Relaxed structures from a DFT study of an ordered monolayer of the amine C10H6F17N (R-NH2 → RNH2*, R = 1H,1H,2H,2H-perfluorodecyl) on bare Cu2O(111)

They can include metastable forms, forms that only their symmetry keeps from distorting, and reference structures, such as a clean host or a free molecule. Many lattices were held, and may come from another functional. Learned potentials proposed many of the starting structures, and made any amorphous part.

A slab (10 C, 32 Cu, 17 F, 6 H, 1 N and 16 O atoms), relaxed in rev-vdW-DF2 with the first 24 atoms held:
82
Lattice="0 10.3618 0 -5.9824 0 0 0 0 42" pbc="T T F"
O -2.482 1.739 1
O -5.474 6.92 1
Cu -1.04 2.603 1.627
Cu -4.031 7.784 1.627
Cu -2.604 0.077 1.687
Cu -3.858 2.662 1.716
Cu -5.595 5.258 1.687
Cu -0.867 7.843 1.716
O -5.477 3.472 2.111
O -2.486 8.653 2.111
Cu -2.011 4.684 2.224
Cu -5.002 9.865 2.224
O -0.15 0.395 3.472
O -3.141 5.576 3.472
Cu -5.933 3.676 3.914
Cu -2.941 8.857 3.914
Cu -4.649 1.229 4.211
Cu -1.657 1.218 4.158
Cu -4.649 6.399 4.158
Cu -1.658 6.41 4.211
Cu -3.211 3.872 4.253
Cu -0.219 9.053 4.253
O -3.14 2.11 4.836
O -0.149 7.291 4.836
O -0.315 3.903 5.761
O -3.191 8.972 5.771
Cu -0.238 2.146 6.392
Cu -1.681 9.858 6.431
Cu -4.807 4.738 6.538
Cu -1.808 4.733 6.547
Cu -4.658 9.874 6.477
Cu -3.239 7.278 6.58
Cu -3.359 2.2 6.682
Cu -0.227 7.278 6.684
O -0.181 0.404 7.083
O -3.311 5.555 7.326
O -3.653 2.312 8.53
O -0.288 7.329 8.537
Cu -0.966 1.009 8.704
Cu -1.821 8.358 8.803
Cu -4.694 8.263 8.868
Cu -3.407 0.527 8.971
Cu -0.467 5.542 9.02
Cu -5.279 3.033 9.089
Cu -2.099 3.119 9.173
Cu -3.498 5.577 9.187
O -3.274 9.182 9.559
O -0.652 3.946 9.922
N -3.691 5.403 11.117
H -2.626 7.833 11.064
H -3.845 4.396 11.267
H -4.567 5.855 11.416
H -1.629 5.495 11.522
F -0.91 9.906 11.523
C -2.56 5.859 11.984
C -2.597 7.379 12.072
F -0.217 7.505 12.263
F -5.23 1.499 12.632
H -3.508 7.719 12.59
C -1.417 7.959 12.804
C -1.388 9.525 12.75
F -2.672 9.981 12.883
F -1.385 1.955 13.037
H -2.646 5.406 12.985
C -0.252 1.39 13.55
F -5.933 4.214 13.554
C -0.52 10.225 13.842
F -5.3 9.584 13.929
F -3.925 3.447 14.104
F -1.411 7.569 14.134
C -5.212 3.604 14.545
F -4.606 6.47 14.504
C -5.825 2.189 14.836
F -1.163 10.123 15.044
F -4.902 1.459 15.527
F -0.952 2.364 15.613
F -3.006 5.496 15.657
C -4.314 5.819 15.659
C -5.204 4.544 15.8
F -0.492 4.967 16.04
F -4.557 6.646 16.694
F -4.751 3.844 16.88

A slab (32 Cu and 16 O atoms), relaxed in rev-vdW-DF2 with the first 24 atoms held:
48
Lattice="0 10.3618 0 -5.9824 0 0 0 0 42" pbc="T T F"
O -2.482 1.739 1
O -5.474 6.92 1
Cu -1.04 2.603 1.627
Cu -4.031 7.784 1.627
Cu -2.604 0.077 1.687
Cu -3.858 2.662 1.716
Cu -5.595 5.258 1.687
Cu -0.867 7.843 1.716
O -5.477 3.472 2.111
O -2.486 8.653 2.111
Cu -2.011 4.684 2.224
Cu -5.002 9.865 2.224
O -0.15 0.395 3.472
O -3.141 5.576 3.472
Cu -5.933 3.676 3.914
Cu -2.941 8.857 3.914
Cu -4.649 1.229 4.211
Cu -1.657 1.218 4.158
Cu -4.649 6.399 4.158
Cu -1.658 6.41 4.211
Cu -3.211 3.872 4.253
Cu -0.219 9.053 4.253
O -3.14 2.11 4.836
O -0.149 7.291 4.836
O -0.346 3.854 5.745
O -3.144 9.027 5.775
Cu -0.209 2.095 6.37
Cu -3.247 7.266 6.398
Cu -4.862 4.732 6.491
Cu -1.848 4.702 6.456
Cu -4.602 9.917 6.515
Cu -1.629 9.88 6.463
Cu -3.352 2.235 6.691
Cu -0.087 7.419 6.698
O -0.137 0.389 7.172
O -3.346 5.55 7.177
O -3.65 2.422 8.541
O -5.953 7.592 8.564
Cu -0.887 1.272 8.687
Cu -2.767 6.436 8.768
Cu -3.271 0.665 9.03
Cu -5.258 3.237 9.021
Cu -0.355 5.835 9.048
Cu -4.351 8.42 9.039
Cu -2.116 3.336 9.089
Cu -1.512 8.512 9.081
O -2.968 9.382 9.743
O -0.654 4.187 9.754
